Relaxed surfaces of CoCuZnGa (F-43m)

Miller indices refer to the conventional cell with roughly a = 5.8 Å. A slab's termination, or an adsorbate's site, needn't be the most stable one. Unless it was free, the lattice is the bulk crystal's, which may come from another functional.

A (110) slab (6 Co, 6 Cu, 6 Ga and 6 Zn atoms), relaxed in r2SCAN:
24
Lattice="4.148 0 0 0 5.7798 0 0 0 24.51" pbc="T T F"
Ga 2.074 4.368 6.932
Zn 2.074 1.428 6.951
Cu 0 2.925 7.127
Co 0 5.75 7.154
Ga 0 1.434 9.131
Co 2.074 2.893 9.107
Zn 0 4.341 9.18
Cu 2.074 5.767 9.155
Zn 2.074 1.442 11.188
Cu 0 2.883 11.23
Ga 2.074 4.335 11.203
Co 0 0.001 11.263
Co 2.074 2.891 13.247
Ga 0 1.446 13.307
Zn 0 4.332 13.322
Cu 2.074 5.773 13.28
Zn 2.074 1.451 15.33
Co 0 0.003 15.402
Cu 0 2.878 15.355
Ga 2.074 4.324 15.379
Cu 2.074 0.036 17.383
Co 2.074 2.861 17.356
Ga 0 1.478 17.578
Zn 0 4.318 17.559

A (111) slab (8 Co, 8 Cu, 8 Ga and 8 Zn atoms, net moment 0.1 μB), relaxed in r2SCAN with the first 10 atoms held:
32
Lattice="4.148 0 0 0 7.1142 0 0 0 27.6198" pbc="T T F"
Co 0 2.277 12.125
Co 2.074 5.834 12.125
Zn 2.074 3.451 12.967
Zn 0 7.008 12.967
Cu 2.074 1.068 13.81
Cu 0 4.625 13.81
Ga 0 2.242 14.652
Ga 2.074 5.799 14.652
Co 2.074 3.416 15.495
Co 0 6.973 15.495
Cu 0 2.321 7.362
Ga 2.074 3.593 7.802
Ga 0 7.006 7.876
Co 2.074 1.191 8.693
Co 0 4.646 8.737
Zn 2.074 5.883 9.356
Zn 0 2.281 9.71
Cu 2.074 3.528 10.423
Cu 0 6.981 10.437
Ga 2.074 1.09 11.217
Ga 0 4.657 11.253
Zn 2.074 1.031 16.327
Zn 0 4.604 16.404
Cu 0 2.151 17.182
Cu 2.074 5.828 17.183
Ga 2.074 3.402 17.906
Ga 0 6.897 18.349
Co 2.074 1.06 18.792
Co 0 4.45 18.931
Zn 2.074 5.788 19.745
Zn 0 2.048 19.842
Cu 2.074 3.352 20.251

A (331) slab (16 Co, 16 Cu, 16 Ga and 16 Zn atoms), relaxed in r2SCAN with the first 24 atoms held:
64
Lattice="4.148 0 0 0 17.8285 0 0 0 24.5616" pbc="T T F"
Co 0 3.691 10.432
Co 2.074 12.605 10.432
Zn 2.074 5.096 10.768
Zn 0 14.011 10.768
Cu 0 6.502 11.104
Cu 2.074 15.416 11.104
Ga 2.074 7.907 11.44
Ga 0 16.821 11.44
Co 2.074 0.398 11.777
Co 0 9.312 11.777
Zn 0 1.803 12.113
Zn 2.074 10.717 12.113
Cu 2.074 3.208 12.449
Cu 0 12.123 12.449
Ga 0 4.614 12.785
Ga 2.074 13.528 12.785
Co 2.074 6.019 13.121
Co 0 14.933 13.121
Zn 0 7.424 13.457
Zn 2.074 16.339 13.457
Cu 2.074 8.83 13.794
Cu 0 17.744 13.794
Ga 2.074 1.321 14.13
Ga 0 10.235 14.13
Ga 0 0.054 7.313
Cu 0 7.646 7.308
Ga 2.074 8.968 7.313
Cu 2.074 16.561 7.308
Co 2.074 1.341 7.845
Co 0 10.256 7.845
Zn 0 2.761 7.967
Zn 2.074 11.675 7.967
Cu 2.074 4.113 8.473
Cu 0 13.027 8.473
Ga 0 5.531 8.603
Ga 2.074 14.445 8.603
Co 2.074 6.937 8.993
Co 0 15.851 8.993
Zn 0 8.386 9.529
Zn 2.074 17.3 9.529
Cu 0 0.873 9.782
Cu 2.074 9.787 9.782
Ga 2.074 2.269 10.111
Ga 0 11.184 10.111
Co 0 2.711 14.444
Co 2.074 11.625 14.444
Zn 2.074 4.118 14.76
Zn 0 13.033 14.76
Cu 0 5.519 15.055
Cu 2.074 14.433 15.055
Ga 2.074 7.016 15.727
Ga 0 15.93 15.727
Co 0 8.395 15.772
Co 2.074 17.309 15.772
Zn 0 0.837 16.298
Zn 2.074 9.752 16.298
Cu 2.074 2.243 16.428
Cu 0 11.157 16.428
Ga 0 3.564 16.925
Ga 2.074 12.478 16.925
Co 2.074 4.914 17.029
Co 0 13.828 17.029
Zn 0 6.3 17.379
Zn 2.074 15.214 17.379

A (210) slab (16 Co, 16 Cu, 16 Ga and 16 Zn atoms), relaxed in r2SCAN:
64
Lattice="5.8661 0 0 0 12.9628 0 0 0 24.6022" pbc="T T F"
Ga 1.453 10.772 7.177
Zn 4.417 10.798 7.169
Co 2.976 2.55 7.908
Cu 5.797 2.525 7.939
Cu 2.931 8.933 7.856
Co 0.018 8.982 7.903
Zn 1.476 0.582 8.187
Ga 4.358 0.559 8.164
Ga 1.423 7.006 8.25
Zn 4.435 6.994 8.257
Cu 2.918 5.13 8.952
Cu 0.006 11.677 9.039
Co 2.926 11.669 8.967
Co 0.027 5.142 9.057
Ga 1.483 3.24 9.69
Zn 4.38 3.277 9.747
Ga 4.414 9.684 9.739
Zn 1.471 9.691 9.758
Cu 2.936 1.236 10.333
Co 5.865 1.242 10.316
Co 2.946 7.717 10.333
Cu 0.003 7.71 10.363
Ga 4.386 5.751 10.944
Zn 4.391 12.26 10.944
Zn 1.489 5.77 10.962
Ga 1.475 12.26 10.959
Cu 0.019 3.837 11.686
Co 2.916 3.815 11.713
Cu 2.933 10.325 11.685
Co 5.865 10.331 11.707
Zn 1.461 1.863 12.288
Ga 4.4 1.873 12.292
Ga 1.467 8.357 12.31
Zn 4.394 8.368 12.315
Cu 2.951 6.394 12.916
Co 5.849 6.416 12.889
Cu -0.001 12.868 12.918
Co 2.932 12.862 12.895
Zn 4.422 4.461 13.64
Ga 4.408 10.933 13.643
Ga 1.453 4.48 13.658
Zn 1.458 10.934 13.658
Cu 2.936 2.521 14.239
Co 0.013 2.514 14.269
Cu 0.003 8.995 14.27
Co 2.932 8.989 14.286
Zn 4.404 0.54 14.844
Ga 1.48 0.546 14.863
Zn 1.447 6.954 14.857
Ga 4.416 6.99 14.912
Co 2.96 5.088 15.545
Cu 2.939 11.516 15.563
Co 5.86 11.525 15.635
Cu 5.851 5.1 15.651
Zn 1.502 3.237 16.345
Ga 4.356 3.225 16.353
Zn 4.409 9.65 16.416
Ga 1.425 9.671 16.438
Co 2.952 1.249 16.699
Cu 5.863 1.297 16.746
Co 0.042 7.682 16.694
Cu 2.864 7.706 16.664
Zn 1.484 12.396 17.434
Ga 4.386 12.421 17.425
